Relaxed structures: amorphous SiO2/HfO2 with an oxide layer of 75% Nb and 25% U

Each slab has the added oxide between SiO2 below and HfO2 above. Learned potentials melted, quenched and relaxed it. DFT then relaxed only its middle, for up to 12 steps.

A slab (Hf24Nb6O117Si24U2), relaxed in r2SCAN:
173
Lattice="10.5 0 0 0 10.5 0 0 0 30" pbc="T T F"
O 4.412 6.795 5.231
O 7.144 5.593 5.333
O 6.762 8.245 5.371
O 9.366 8.758 5.38
O 7.743 0.365 5.565
O 1.712 7.989 5.562
Si 6.051 6.814 5.746
O 9.973 4.476 5.814
O 1.966 5.513 5.767
Si 2.872 6.86 5.952
Si 7.913 9.271 5.96
O 7.751 3.126 6.11
Si 8.308 4.665 6.136
O 5.55 1.588 6.241
Si 0.274 8.526 6.199
Si 7.18 1.645 6.44
Si 0.908 4.649 6.673
O 0.64 10.018 6.691
O 3.124 0.401 6.792
O 1.903 3.441 7.196
Si 4.538 0.977 7.359
O 5.881 6.712 7.358
O 10.245 7.582 7.399
O 8.402 5.485 7.534
O 3.268 7.054 7.53
O 7.734 9.245 7.609
Si 1.796 0.036 7.662
O 4.245 4.676 7.734
O 7.498 1.3 8.018
O 0.429 5.288 8.106
Si 4.544 6.226 8.116
Si 3.195 3.532 8.208
Si 9.655 6.299 8.184
O 5.365 10.351 8.209
O 4.045 2.17 8.317
O 1.057 1.199 8.556
Si 6.973 10.341 8.567
O 2.264 9.379 8.707
O 2.794 3.813 9.743
O 4.822 6.384 9.745
O 9.389 6.681 9.719
Si 0.432 1.169 10.059
O 7.177 9.987 10.1
O 9.507 0.456 10.323
Si 2.085 9.259 10.268
O 1.013 8.113 10.511
O 0.279 2.668 10.576
O 3.587 9.035 10.715
O 1.5 0.19 10.921
Si 10.106 7.472 10.94
Si 8.428 10.051 11.124
Si 3.117 3.66 11.333
Si 4.972 6.086 11.36
O 9.063 8.606 11.402
O 4.394 4.61 11.665
O 3.305 2.147 11.884
O 6.484 6.239 12.014
Si 0.448 3.256 12.094
O 1.762 4.223 12.056
O 10.497 6.561 12.178
Si 4.007 8.753 12.244
O 4.161 7.147 12.308
O 5.354 9.606 12.447
O 7.821 0.036 12.549
O 9.677 4.134 12.552
O 0.659 1.979 13.038
Hf 2.278 0.867 13.054
O 2.833 9.389 13.121
Si 9.941 5.554 13.298
Si 6.641 9.788 13.395
Si 7.024 6.668 13.501
O 8.544 6.174 13.802
O 7.059 8.272 13.782
O 0.488 5.353 14.493
O 0.935 10.313 14.532
O 6.197 0.197 14.673
O 3.231 1.135 14.777
O 6.305 5.94 14.762
O 2.755 3.714 14.934
O 2.018 7.333 15.061
Nb 2.095 5.334 15.579
O 4.076 9.081 15.802
U 1.635 9.151 15.83
O 10.133 8.544 15.933
Nb 4.799 0.497 15.955
O 8.912 4.391 16.046
O 0.668 2.07 16.325
Nb 7.501 5.69 16.301
Nb 2.498 2.37 16.393
O 3.71 5.837 16.362
O 4.652 2.216 16.471
O 2.747 0.406 17.076
O 1.482 4.321 17.105
O 8.574 7.001 17.072
Hf 4.264 7.597 17.075
O 6.155 7.119 17.244
O 8.478 0.037 17.428
Hf 9.85 3.308 17.368
O 6.801 4.547 17.507
O 5.778 0.008 17.572
O 2.243 7.919 17.576
Nb 9.382 8.767 17.634
O 0.468 9.931 17.886
O 2.768 2.478 18.36
O 8.347 2.594 18.536
U 7.163 0.47 18.939
O 10.273 4.732 18.859
O 10.345 7.628 18.863
O 0.404 2.225 19
O 4.709 8.418 18.964
Hf 1.692 0.575 19.087
O 7.79 8.858 19.073
O 5.88 2.242 19.224
Hf 1.724 3.932 19.321
O 5.369 5.526 19.295
O 2.554 5.775 19.274
Hf 6.526 7.29 19.273
Hf 6.951 4.027 19.492
Nb 1.603 7.459 19.584
O 7.912 5.951 19.822
O 2.159 9.194 19.89
O 3.378 0.623 20.268
O 8.358 0.664 20.435
Hf 4.582 2.11 20.746
Hf 9.764 2.102 20.706
O 3.239 3.704 20.692
Hf 9.625 5.427 20.675
Hf 4.148 5.583 20.809
Hf 4.126 9.14 20.758
O 8.468 3.732 20.909
O 5.728 0.237 21.021
O 0.689 0.679 20.983
O 0.582 3.85 21.117
O 0.542 6.922 21.102
O 3.135 7.346 21.075
O 5.749 3.886 21.21
O 5.716 7.447 21.154
O 4.623 2.08 22.818
O 9.877 2.079 22.794
O 4.623 5.58 22.817
O 9.876 5.578 22.794
O 4.622 9.079 22.818
O 9.876 9.078 22.794
O 1.905 2.072 23.003
O 7.15 2.082 23.002
O 1.904 5.574 23
O 7.15 5.579 23.002
O 1.905 9.075 23.003
O 7.148 9.08 23.004
Hf 0.791 0.324 23.282
Hf 6.035 0.33 23.299
Hf 0.791 3.823 23.279
Hf 6.035 3.829 23.3
Hf 0.79 7.325 23.279
Hf 6.035 7.328 23.299
Hf 3.371 2.073 24.401
Hf 8.627 2.079 24.382
Hf 3.37 5.574 24.399
Hf 8.627 5.577 24.381
Hf 3.371 9.073 24.401
Hf 8.627 9.078 24.381
O 9.918 0.328 24.749
O 9.921 3.825 24.75
O 9.92 7.329 24.748
O 2.222 0.323 24.822
O 4.666 0.327 24.773
O 7.479 0.331 24.817
O 2.223 3.824 24.817
O 4.666 3.827 24.775
O 7.481 3.83 24.818
O 2.223 7.323 24.817
O 4.666 7.325 24.774
O 7.481 7.328 24.816

A slab (Hf24Nb6O117Si24U2), relaxed in r2SCAN:
173
Lattice="10.5 0 0 0 10.5 0 0 0 30" pbc="T T F"
O 4.008 6.889 5.278
O 0.987 2.714 5.415
O 1.86 5.415 5.404
O 1.375 8.033 5.461
O 0.278 0.039 5.608
O 5.607 4.732 5.648
O 6.736 7.254 5.662
O 9.162 8.438 5.815
Si 2.464 6.873 5.874
O 5.872 1.86 5.999
Si 0.933 4.253 6.037
Si 5.41 6.345 5.972
O 9.908 4.815 6.143
Si 0.179 8.973 6.114
Si 1.073 1.298 6.267
O 6.916 9.828 6.261
O 2.594 0.757 6.488
Si 6.163 3.413 6.465
O 7.766 3.491 6.484
Si 7.649 8.38 6.453
Si 6.219 0.589 6.996
Si 8.824 4.387 7.283
O 2.664 7.051 7.494
O 1.383 4.031 7.566
O 5.21 6.527 7.57
O 4.829 0.07 7.692
O 0.377 8.959 7.713
O 0.527 1.597 7.797
Si 3.307 0.58 7.943
O 5.564 3.476 7.966
O 8.032 5.595 7.963
O 7.292 1.156 8.108
O 7.77 8.082 8.063
Si 3.836 6.4 8.421
Si 0.557 3.048 8.545
O 9.531 3.603 8.523
O 3.46 4.846 8.544
O 3.392 2.081 8.566
Si 4.21 3.451 8.829
O 2.446 10.055 8.906
Si 8.046 6.832 8.996
Si 1.007 9.409 9.134
O 9.48 6.957 9.685
Si 6.95 1.229 9.756
O 0.044 10.495 9.864
O 1.255 2.994 10.01
O 4.281 6.803 9.955
O 6.915 6.911 10.106
O 7.126 2.779 10.223
O 1.145 8.166 10.187
O 5.499 0.731 10.34
O 4.008 3.382 10.446
O 8.003 0.257 10.492
Si 2.592 2.661 10.916
Si 5.596 6.502 10.911
Si 10.306 7.592 10.913
O 2.904 1.059 10.982
Si 9.464 10.39 11.044
O 8.6 4.729 11.241
O 5.928 4.939 11.309
Si 7.189 3.923 11.367
Si 4.367 0.607 11.542
O 9.523 8.863 11.597
O 0.021 6.419 12.001
O 4.197 9.58 12.073
O 9.766 1.024 12.198
O 5.516 7.37 12.263
O 2.397 3.142 12.433
Si 9.409 5.343 12.527
O 4.654 1.592 12.788
O 7.365 3.149 12.81
Si 4.705 8.474 13.143
Nb 8.68 1.929 13.448
O 10.1 4.137 13.372
O 8.305 6.118 13.442
O 7.573 0.598 13.899
Nb 3.495 2.737 14.002
O 3.595 7.602 13.964
O 4.071 4.44 14.322
O 5.559 9.247 14.309
O 1.914 2.675 14.958
O 9.606 2.19 15.059
O 4.621 1.774 15.316
Hf 0.378 3.972 15.296
Hf 3.95 6.189 15.26
O 5.957 6.197 15.347
Nb 7.879 6.331 15.314
O 8.79 8.049 15.414
U 6.076 0.375 15.59
O 9.031 4.983 15.775
O 1.708 5.393 15.855
O 7.393 1.825 16.221
O 9.838 10.442 16.655
Nb 9.264 1.604 17.038
O 0.159 3.002 17.148
O 3.455 6.825 17.099
O 7.436 9.88 17.112
O 5.051 10.358 17.132
O 0.168 7.261 17.244
O 7.701 6.912 17.274
Nb 8.86 8.55 17.262
U 1.683 6.285 17.924
O 2.652 4.505 18.431
O 8.078 1.942 18.601
O 2.25 8.719 18.776
O 10.092 9.045 18.814
O 2.41 1.26 18.9
O 10.442 1.273 18.914
O 5.314 4.895 18.949
O 7.828 4.864 18.935
O 0.222 4.994 18.95
O 5.196 8.29 18.941
O 7.703 8.418 19.012
Hf 6.255 10.039 18.971
O 5.446 1.505 19.094
Hf 1.191 3.101 19.11
Hf 6.59 6.584 19.162
Hf 6.579 3.254 19.37
Nb 1.296 10.195 19.394
O 2.695 6.56 20.057
Hf 3.833 4.901 20.345
Hf 3.881 1.439 20.422
Hf 9.219 5.044 20.411
Hf 3.76 8.322 20.364
O 7.819 10.378 20.419
Hf 9.021 1.459 20.451
Hf 9.079 8.44 20.508
O 2.669 3.172 20.563
O 7.865 6.663 20.695
O 7.896 3.16 20.846
O 10.457 3.181 20.777
O 2.568 10.148 20.819
O 5.073 10.114 20.776
O 5.165 3.201 20.917
O 5.118 6.658 20.887
O 10.337 6.807 20.882
O 10.452 10.198 20.935
O 9.257 1.444 22.542
O 9.26 4.946 22.54
O 9.256 8.455 22.54
O 4.006 1.441 22.554
O 4.006 4.94 22.554
O 4.003 8.448 22.554
O 1.288 1.445 22.745
O 6.534 1.442 22.748
O 1.289 4.943 22.742
O 6.534 4.945 22.74
O 1.286 8.447 22.747
O 6.532 8.445 22.741
Hf 0.174 3.193 23.025
Hf 5.421 3.193 23.034
Hf 0.175 6.694 23.023
Hf 5.42 6.694 23.035
Hf 0.172 10.197 23.027
Hf 5.418 10.194 23.037
Hf 2.758 1.442 24.14
Hf 8.012 1.443 24.13
Hf 2.757 4.94 24.138
Hf 8.011 4.945 24.125
Hf 2.756 8.444 24.14
Hf 8.009 8.445 24.126
O 4.054 3.19 24.51
O 9.305 3.196 24.496
O 4.055 6.693 24.51
O 9.307 6.697 24.493
O 4.054 10.193 24.515
O 9.306 10.197 24.503
O 1.61 3.194 24.561
O 6.865 3.198 24.555
O 1.613 6.691 24.556
O 6.866 6.696 24.554
O 1.61 10.195 24.561
O 6.864 10.192 24.559

A slab (Hf24Nb6O117Si24U2), relaxed in r2SCAN:
173
Lattice="10.5 0 0 0 10.5 0 0 0 30" pbc="T T F"
O 7.545 0.778 5.207
O 10.329 0.141 5.323
O 1.851 8.677 5.434
O 4.796 1.503 5.55
O 2.276 0.732 5.7
O 6.737 3.185 5.718
O 2.401 5.958 5.652
Si 8.825 0.057 5.935
O 4.416 7.71 5.936
O 8.548 8.969 5.93
Si 6.364 1.635 5.963
Si 1.202 10.078 6.028
O 6.147 5.694 6.13
Si 2.773 7.508 6.088
O 2.776 3.269 6.21
Si 3.366 1.736 6.317
Si 2.027 4.667 6.62
O 0.393 4.509 6.666
Si 6.69 4.343 6.831
O 9.346 6.672 6.871
Si 5.548 6.995 6.892
Si 8.456 7.984 7.196
O 8.212 4.478 7.374
O 6.854 7.806 7.404
O 8.913 0.657 7.467
O 6.475 1.238 7.546
Si 9.656 5.201 7.482
O 0.888 9.844 7.618
O 2.497 7.604 7.687
O 3.584 1.217 7.833
O 5.593 3.934 7.973
O 2.55 5.073 8.108
O 4.798 6.534 8.252
Si 7.773 1.135 8.529
O 9.142 8.653 8.5
Si 3.217 6.475 8.598
Si 0.05 9.358 8.921
O 10.115 5.268 9.029
O 8.511 2.399 9.278
Si 3.479 1.377 9.399
Si 5.205 3.617 9.552
O 3.725 2.953 9.682
O 7.228 0.204 9.76
O 10.178 0.08 9.898
O 0.881 8.303 9.853
O 4.587 0.389 10.004
O 2.097 0.9 9.988
O 3.034 6.809 10.145
O 6.146 2.478 10.232
Si 6 0.884 10.584
O 5.207 4.874 10.564
Si 9.823 5.623 10.599
Si 9.079 2.779 10.749
Si 0.726 0.948 10.773
O 0.168 2.455 10.814
Si 1.664 7.295 10.84
O 8.972 4.349 11.116
O 0.827 5.925 11.132
O 8.99 6.898 11.207
O 8.401 1.936 11.967
O 5.888 0.583 12.138
O 0.921 0.32 12.233
O 2.034 7.949 12.28
Nb 4.853 5.188 12.442
O 5.241 7.073 12.377
O 9.428 9.124 12.625
Si 9.126 7.53 12.719
O 3.141 5.279 12.923
O 5.664 3.505 13.06
Si 10.464 10.151 13.348
O 7.741 7.315 13.525
Si 8.484 1.891 13.593
O 10.292 6.802 13.579
Si 5.8 0.501 13.731
O 9.644 0.877 14.045
O 6.043 9.436 14.04
U 1.844 6.948 14.1
Nb 5.952 7.578 14.062
O 8.443 3.386 14.216
O 7.068 1.389 14.254
O 5.795 5.543 14.313
O 0.839 9.346 14.433
O 4.491 0.967 14.506
Nb 6.583 3.794 14.736
O 3.904 7.48 14.71
O 1.455 5.435 15.144
O 2.148 0.916 15.895
O 5.559 2.953 15.937
Nb 3.757 1.81 16.145
O 2.888 3.473 16.139
O 5.945 7.628 16.07
O 1.871 7.724 16.066
O 7.552 4.925 16.252
O 8.64 7.587 16.363
Hf 1.37 9.668 16.387
O 10.411 3.97 16.658
Hf 3.96 7.613 16.83
U 9.2 5.448 17.135
Nb 1.828 4.639 17.183
O 10.24 10.2 17.252
O 3.158 5.919 17.432
Nb 7.284 8.176 17.44
O 3.277 9.398 17.368
O 6.829 9.979 17.459
O 0.35 6.123 17.787
O 4.041 1.367 17.876
O 5.509 7.336 18.501
O 8.055 6.692 18.627
O 1.727 3.818 18.795
O 8.154 4.201 18.917
O 5.035 4.257 19.021
O 1.416 9.092 19.053
O 8.411 9.068 19.091
Hf 10.193 10.34 19.208
Hf 3.061 0.034 19.29
Hf 6.521 5.439 19.369
Hf 6.864 0.08 19.462
O 4.959 9.807 19.482
O 1.164 1.156 19.564
O 8.741 1.208 19.621
O 6.417 1.83 20.27
O 3.254 6.995 20.35
O 3.398 1.678 20.465
Hf 8.332 2.974 20.496
Hf 1.595 2.894 20.578
Hf 4.817 3.078 20.579
O 10.253 6.807 20.615
Hf 4.896 8.082 20.572
Hf 8.555 7.799 20.696
Hf 1.483 7.852 20.654
O 6.624 6.858 20.83
O 10.196 3.611 20.988
O 6.691 4.223 21.089
O 3.069 9.419 21.09
O 6.844 9.41 21.103
O 10.13 9.35 21.07
O 3.122 4.125 21.161
O 1.429 2.944 22.735
O 4.93 2.944 22.732
O 8.432 2.946 22.73
O 1.422 8.195 22.728
O 4.931 8.194 22.728
O 8.441 8.196 22.728
O 1.429 0.223 22.922
O 4.93 0.219 22.923
O 8.432 0.222 22.919
O 1.427 5.47 22.924
O 4.928 5.469 22.924
O 8.43 5.472 22.919
Hf 3.176 4.355 23.218
Hf 6.68 4.356 23.214
Hf 10.178 4.353 23.215
Hf 3.177 9.608 23.211
Hf 6.683 9.607 23.209
Hf 10.18 9.603 23.213
Hf 1.429 1.688 24.317
Hf 4.93 1.691 24.314
Hf 8.432 1.689 24.313
Hf 1.426 6.942 24.312
Hf 4.929 6.941 24.311
Hf 8.431 6.941 24.31
O 3.179 0.542 24.738
O 6.681 0.542 24.737
O 10.18 0.538 24.74
O 3.18 2.984 24.69
O 6.681 2.983 24.685
O 10.175 2.981 24.689
O 3.178 5.795 24.739
O 6.68 5.794 24.738
O 10.177 5.79 24.74
O 3.176 8.235 24.679
O 6.682 8.234 24.679
O 10.18 8.233 24.69

A slab (Hf24Nb6O117Si24U2), relaxed in r2SCAN:
173
Lattice="10.5 0 0 0 10.5 0 0 0 30" pbc="T T F"
O 6.318 6.711 5.239
O 3.939 5.173 5.262
O 8.316 8.392 5.418
O 1.421 1.264 5.493
O 9.181 1.003 5.559
O 1.202 4.577 5.558
O 3.978 0.631 5.694
O 5.67 9.144 5.726
O 0.269 9.429 5.694
O 8.992 4.563 5.756
O 10.44 6.802 5.765
O 6.534 1.057 5.918
Si 5.37 5.598 5.931
Si 6.825 8.054 6
Si 0.126 0.5 6.077
O 6.305 4.277 6.087
Si 2.709 4.539 6.15
Si 9.786 8.22 6.124
Si 10.389 5.257 6.238
Si 5.329 0.082 6.368
Si 2.78 1.459 6.362
O 3.137 3.019 6.447
Si 7.97 1.132 6.641
Si 7.769 4.099 6.746
O 8.038 2.604 7.276
O 4.993 6.322 7.332
O 2.613 5.385 7.534
O 7.034 8.044 7.629
O 0.086 0.824 7.689
O 9.595 8.329 7.74
O 8.042 10.459 7.753
O 2.591 0.856 7.863
O 10.423 5.112 7.873
O 5.168 0.045 7.991
O 7.86 4.992 8.095
Si 8.206 8.943 8.318
Si 3.793 6.082 8.375
Si 1.27 0.757 8.79
Si 9.235 4.966 8.965
O 3.255 7.4 9.118
O 4.447 5.058 9.437
O 1.192 9.792 9.494
Si 5.084 0.177 9.607
O 9.501 3.723 9.944
O 9.183 6.28 9.904
O 8.188 8.744 9.909
O 1.218 1.843 9.973
O 4.141 1.434 10.114
O 6.538 0.516 10.26
O 4.631 9.262 10.283
Si 3.659 7.997 10.579
Si 8.932 7.591 10.803
Si 4.727 5.203 11.007
Si 1.026 9.259 11.022
O 10.357 8.201 11.248
O 7.857 2.462 11.427
O 4.231 6.712 11.431
O 2.408 8.535 11.427
Si 9.204 3.339 11.489
O 6.275 5.19 11.469
Si 1.165 1.608 11.592
Si 4.077 2.229 11.559
O 4.056 3.857 11.609
Si 6.864 1.232 11.675
O 0.754 0.078 11.926
O 10.494 2.58 12.126
O 8.066 7.222 12.11
O 2.639 1.859 12.224
O 5.433 1.712 12.318
O 8.917 4.621 12.426
O 7.689 0.27 12.702
Nb 7.351 5.609 12.958
O 6.712 4.168 14.05
O 6.249 6.791 14.227
Nb 8.258 0.34 14.499
O 8.565 2.181 14.652
O 2.779 7.06 14.724
O 8.179 8.783 14.669
O 8.533 5.804 14.86
O 10.16 10.442 14.857
O 6.503 0.266 15.182
O 4.2 9.281 15.304
Hf 4.656 6.998 15.394
Hf 8.017 3.863 15.495
Nb 7.83 7.375 15.757
O 4.755 2.087 15.98
O 4.627 5.111 16.096
Si 1.964 7.313 16.09
O 1.223 8.728 16.29
O 1.087 6.036 16.497
O 6.105 8.006 16.528
Nb 10.38 10.042 16.647
U 5.153 10.193 16.597
O 8.619 0.398 16.837
O 9.574 3.88 16.942
O 9.172 8.293 16.938
Nb 4.676 3.487 17.024
O 2.597 3.342 17.134
O 0.914 1.075 17.239
O 6.817 3.675 17.159
O 3.262 7.387 17.159
O 7.989 6.205 17.47
Hf 0.846 4.458 17.597
O 3.35 0.234 17.652
O 6.25 0.48 17.927
Nb 2.358 1.615 18.34
Hf 8.206 4.419 18.632
O 4.32 2.534 18.822
Hf 8.923 7.562 18.838
O 9.928 9.88 18.808
Hf 8.221 0.495 18.872
O 10.057 5.454 18.936
O 4.892 5.944 18.974
O 4.59 8.978 19.04
O 0.544 7.746 19.099
O 9.006 2.384 19.217
O 1.244 3.157 19.221
U 3.443 7.318 19.32
O 2.238 5.676 19.474
O 7.526 8.996 19.503
O 1.621 0.724 19.933
O 6.775 3.776 19.939
O 7.755 6.11 19.932
O 6.882 0.862 20.4
Hf 5.426 2.346 20.547
Hf 0.576 9.387 20.481
Hf 0.038 2.338 20.56
Hf 5.969 5.61 20.643
Hf 0.572 6.1 20.587
Hf 5.825 9.547 20.572
O 2.183 7.981 20.833
O 9.771 0.496 21.104
O 4.503 0.559 21.087
O 10.057 4.22 21.144
O 4.964 7.53 21.056
O 9.793 7.686 21.093
O 4.603 4.131 21.177
O 0.554 2.365 22.731
O 5.805 2.366 22.733
O 0.555 5.875 22.729
O 5.805 5.871 22.733
O 0.556 9.373 22.73
O 5.805 9.372 22.732
O 3.277 2.376 22.926
O 8.527 2.377 22.926
O 3.278 5.875 22.927
O 8.526 5.875 22.925
O 3.277 9.374 22.925
O 8.529 9.374 22.926
Hf 4.393 0.625 23.215
Hf 9.643 0.625 23.214
Hf 4.392 4.125 23.219
Hf 9.64 4.127 23.215
Hf 4.393 7.626 23.216
Hf 9.643 7.625 23.213
Hf 1.807 2.372 24.315
Hf 7.057 2.372 24.317
Hf 1.806 5.874 24.315
Hf 7.058 5.874 24.317
Hf 1.807 9.373 24.315
Hf 7.059 9.373 24.316
O 0.513 0.625 24.687
O 2.954 0.624 24.739
O 5.765 0.625 24.688
O 8.206 0.624 24.739
O 0.514 4.126 24.685
O 2.955 4.124 24.743
O 5.764 4.124 24.69
O 8.205 4.126 24.742
O 0.513 7.626 24.687
O 2.955 7.624 24.74
O 5.764 7.628 24.689
O 8.206 7.623 24.741

A slab (Hf24Nb6O117Si24U2), relaxed in r2SCAN:
173
Lattice="10.5 0 0 0 10.5 0 0 0 30" pbc="T T F"
O 1.486 5.811 5.142
O 1.448 0.438 5.435
O 2.027 2.975 5.398
O 0.643 8.482 5.498
O 9.312 0.175 5.816
O 3.98 1.221 5.813
O 10.128 4.132 5.894
Si 1.259 4.335 5.855
O 6.756 0.891 5.979
Si 2.407 1.551 6.131
Si 1.515 7.2 6.051
O 5.111 9.277 6.059
Si 0.287 9.986 6.058
O 3.102 7.544 6.264
Si 5.26 0.381 6.384
Si 8.188 0.898 6.79
Si 4.492 8.036 6.942
O 8.543 2.497 7.117
Si 9.067 4.085 7.15
O 7.865 5.227 7.071
O 5.612 6.841 7.138
O 1.867 4.511 7.358
O 0.76 6.857 7.457
O 0.387 9.993 7.681
O 2.063 1.444 7.762
Si 6.961 6.324 7.937
O 5.217 0.581 7.984
O 8.077 10.421 8.136
Si 0.943 5.465 8.278
O 10.018 4.666 8.401
O 7.754 7.709 8.369
O 4.125 8.691 8.399
Si 0.948 0.635 8.682
Si 7.742 9.151 9.132
Si 4.861 9.972 9.092
O 6.528 5.413 9.19
O 10.301 1.655 9.252
O 1.527 5.813 9.724
O 6.264 9.416 9.712
O 8.18 3.333 9.823
O 1.551 10.371 9.961
O 4.035 0.074 10.321
O 3.783 2.83 10.308
Si 9.299 2.283 10.379
Si 7.206 4.534 10.355
O 8.74 8.949 10.399
O 3.97 5.535 10.627
O 2.935 7.943 10.693
Si 2.583 6.349 10.819
Si 1.942 9.184 10.995
O 8.402 1.139 11.114
Si 4.373 4.07 11.174
O 8.104 5.547 11.211
O 5.992 3.969 11.252
O 0.61 8.35 11.303
O 10.257 2.948 11.532
Hf 3.59 1.446 11.686
Si 9.595 8.638 11.738
O 2.033 5.967 12.296
O 2.421 10.1 12.298
O 5.349 1.303 12.431
O 3.68 3.679 12.622
O 9.146 7.377 12.632
Si 8.545 0.626 12.651
Si 8.476 5.914 12.728
O 9.687 9.98 12.659
Si 9.95 3.191 13.13
O 7.261 10.292 13.207
O 9.347 4.681 13.315
O 8.928 1.948 13.53
Si 5.752 0.225 13.559
O 7.188 6.022 13.689
O 4.593 9.561 13.707
Nb 2.955 5.334 13.862
O 4.595 6.008 13.871
Si 3 10.014 13.879
O 3.174 1.139 14.085
O 0.764 3.127 14.051
O 1.983 9.179 14.743
O 5.845 1.018 14.991
O 2.088 6.51 15.037
O 5.674 3.767 15.233
Nb 6.206 5.494 15.217
O 2.888 3.947 15.264
Hf 4.172 2.345 15.527
O 9.971 7.437 15.835
Nb 0.999 3.323 16.038
Nb 1.207 7.873 16.131
O 10.363 4.724 16.152
O 7.591 5.742 16.433
O 4.92 6.405 16.367
O 10.413 1.911 16.451
O 5.544 9.353 16.505
O 2.557 2.006 16.778
Nb 6.486 0.579 16.895
O 2.968 8.695 17.142
O 5.071 1.826 17.237
O 8.036 9.753 17.195
O 7.874 1.781 17.342
Hf 9.354 6.082 17.33
O 0.542 9.392 17.334
Nb 4.735 7.941 17.361
Hf 9.699 0.412 17.612
O 1.175 6.688 17.703
O 1.594 3.977 18.01
O 9.345 4.494 18.651
O 6.029 7.855 18.736
O 1.099 0.8 18.824
O 8.946 7.5 18.835
O 6.266 0.299 18.904
U 2.585 2.257 18.939
Hf 2.049 9.459 18.862
O 3.593 0.337 18.997
O 3.618 7.255 18.988
O 3.807 4.054 19.074
O 6.572 3.827 19.203
Hf 2.397 5.636 19.166
O 8.852 0.398 19.371
Hf 7.627 9.15 19.36
Hf 7.359 2.101 19.467
O 0.993 8.533 20.154
O 0.998 2.932 20.333
O 0.783 5.782 20.344
U 9.961 4.116 20.54
Hf 5.189 4.098 20.623
Hf 9.963 7.482 20.644
Hf 4.844 0.259 20.665
Hf 4.896 7.432 20.673
O 6.091 9.172 20.846
O 5.929 2.027 20.879
O 3.379 2.112 20.875
O 6.014 5.855 20.885
O 8.636 2.553 20.963
O 3.424 5.705 21.019
O 3.502 9.191 21.019
O 8.803 5.677 21.104
O 8.637 8.899 21.064
O 4.611 0.439 22.741
O 9.858 0.449 22.73
O 4.615 3.942 22.739
O 9.86 3.946 22.733
O 4.615 7.434 22.744
O 9.862 7.443 22.734
O 2.084 0.434 22.925
O 7.33 0.449 22.933
O 2.084 3.934 22.927
O 7.333 3.951 22.938
O 2.088 7.433 22.932
O 7.333 7.446 22.937
Hf 3.201 2.186 23.219
Hf 8.446 2.199 23.218
Hf 3.203 5.682 23.222
Hf 8.448 5.698 23.222
Hf 3.201 9.185 23.224
Hf 8.445 9.198 23.216
Hf 0.611 0.437 24.314
Hf 5.862 0.444 24.327
Hf 0.612 3.934 24.317
Hf 5.862 3.944 24.329
Hf 0.613 7.435 24.318
Hf 5.864 7.442 24.331
O 1.76 2.183 24.74
O 4.568 2.194 24.696
O 7.011 2.195 24.749
O 9.818 2.194 24.69
O 1.757 5.682 24.741
O 4.565 5.686 24.704
O 9.816 5.692 24.695
O 1.756 9.184 24.741
O 4.565 9.191 24.703
O 7.008 9.195 24.746
O 9.815 9.198 24.688
O 7.01 5.698 24.755
